Relaxed crystal structures

BaAuGe (P63/mmc), relaxed in r2SCAN:
{"group": "P6_3/mmc", "cell": {"a": 4.464, "c": 9.816}, "sites": [["Ba", "2a", 0, 0, 0], ["Au", "2c", "1/3", "2/3", 0.25], ["Ge", "2d", "1/3", "2/3", 0.75]]}

AuGaAl (F-43m), relaxed in r2SCAN:
{"group": "F-43m", "cell": {"a": 6.03}, "sites": [["Au", "4a", 0, 0, 0], ["Al", "4c", 0.25, 0.25, 0.25], ["Ga", "4d", 0.75, 0.75, 0.75]]}

MgAuGe (F-43m), relaxed in r2SCAN:
{"group": "F-43m", "cell": {"a": 6.192}, "sites": [["Au", "4a", 0, 0, 0], ["Mg", "4c", 0.25, 0.25, 0.25], ["Ge", "4d", 0.75, 0.75, 0.75]]}

AuZnAl (F-43m), relaxed in r2SCAN:
{"group": "F-43m", "cell": {"a": 6.011}, "sites": [["Au", "4a", 0, 0, 0], ["Al", "4c", 0.25, 0.25, 0.25], ["Zn", "4d", 0.75, 0.75, 0.75]]}

MgAuIn (F-43m), relaxed in PBE:
{"group": "F-43m", "cell": {"a": 6.527}, "sites": [["Au", "4a", 0, 0, 0], ["In", "4c", 0.25, 0.25, 0.25], ["Mg", "4d", 0.75, 0.75, 0.75]]}

AuZnIn (F-43m), relaxed in r2SCAN:
{"group": "F-43m", "cell": {"a": 6.301}, "sites": [["Au", "4a", 0, 0, 0], ["In", "4c", 0.25, 0.25, 0.25], ["Zn", "4d", 0.75, 0.75, 0.75]]}

MgAuIn (P-62m), relaxed in r2SCAN:
{"group": "P-62m", "cell": {"a": 7.516, "c": 3.753}, "sites": [["In", "3g", 0.6122, 0, 0.5], ["Mg", "3f", 0.2693, 0, 0], ["Au", "2c", "1/3", "2/3", 0], ["Au", "1b", 0, 0, 0.5]]}

MgAuIn (P42/mmc), relaxed in r2SCAN:
{"group": "P4_2/mmc", "cell": {"a": 4.524, "c": 6.589}, "sites": [["Au", "2c", 0, 0.5, 0], ["In", "2e", 0, 0, 0.25], ["Mg", "2f", 0.5, 0.5, 0.25]]}
